Computed properties of Sn4Sb3AsS2Te8 (Cm)

This crystal was built from Sn2Sb2STe4 (P-3m1; itself a constructed crystal) by replacing 25% of the Sb by As in an ordered pattern.

Structure relaxed by rev-vdW-DF2 in the program VASP. Also run on that structure: the hybrid HSE06 (VASP).

Computing times, on virtual CPUs of a shared Intel Xeon server
Method | k-points | One run
rev-vdW-DF2 (VASP) | 5×5×5 | 5 min on 16 CPUs
r2SCAN+rVV10 (VASP) | 5×5×5 | 7.8 min on 16 CPUs
HSE06 (VASP) | 3×3×3 | 24 min on 16 CPUs
G0W0@PBE (VASP) | 3×2×3 | 47 min on 16 CPUs
One run is the wall time to compute the 18-atom cell from scratch, at fixed geometry with those k-points, plus any analysis of its bands, orbitals and charges, which differs between methods.

Spin-orbit coupling is left out of the properties listed below, though the crystal holds Sb and Te. The formation energy's elemental references include the S8 molecule.

The crystal is monoclinic (Cm). Its primitive cell in fractional coordinates:
a, b, c = 4.28, 7.421, 17.601 Å; α, β, γ = 102.13°, 83.02°, 90°
S 0.0001 0.9984 0.9998
S 0.5009 0.4988 0.9982
Sn 0.0497 0.2834 0.9005
Sn 0.546 0.7865 0.9081
Sn 0.9546 0.7117 0.0909
Sn 0.4548 0.214 0.0905
As 0.1625 0.8425 0.675
Sb 0.6588 0.3394 0.6824
Sb 0.3393 0.6609 0.3214
Sb 0.8385 0.1619 0.323
Te 0.2083 0.1111 0.5834
Te 0.7065 0.6422 0.587
Te 0.789 0.8766 0.422
Te 0.2875 0.3785 0.4251
Te 0.3976 0.9355 0.2048
Te 0.8979 0.4337 0.2043
Te 0.6051 0.053 0.7899
Te 0.1031 0.572 0.7938

Sn has 3 S at 2.91 to 3.01 and 3 Te at 3.12 to 3.16 Å; Sb has 6 Te at 3.00 to 3.19 Å.

Property | Method and value
Band gap (eV) | rev-vdW-DF2 gives 0.14, HSE06 gives 0.31
Formation energy (eV/atom) | rev-vdW-DF2 gives −0.236
Volume per atom (Å³) | rev-vdW-DF2 gives 30.13

The rev-vdW-DF2 gap is so narrow that the bands may be crossed or inverted.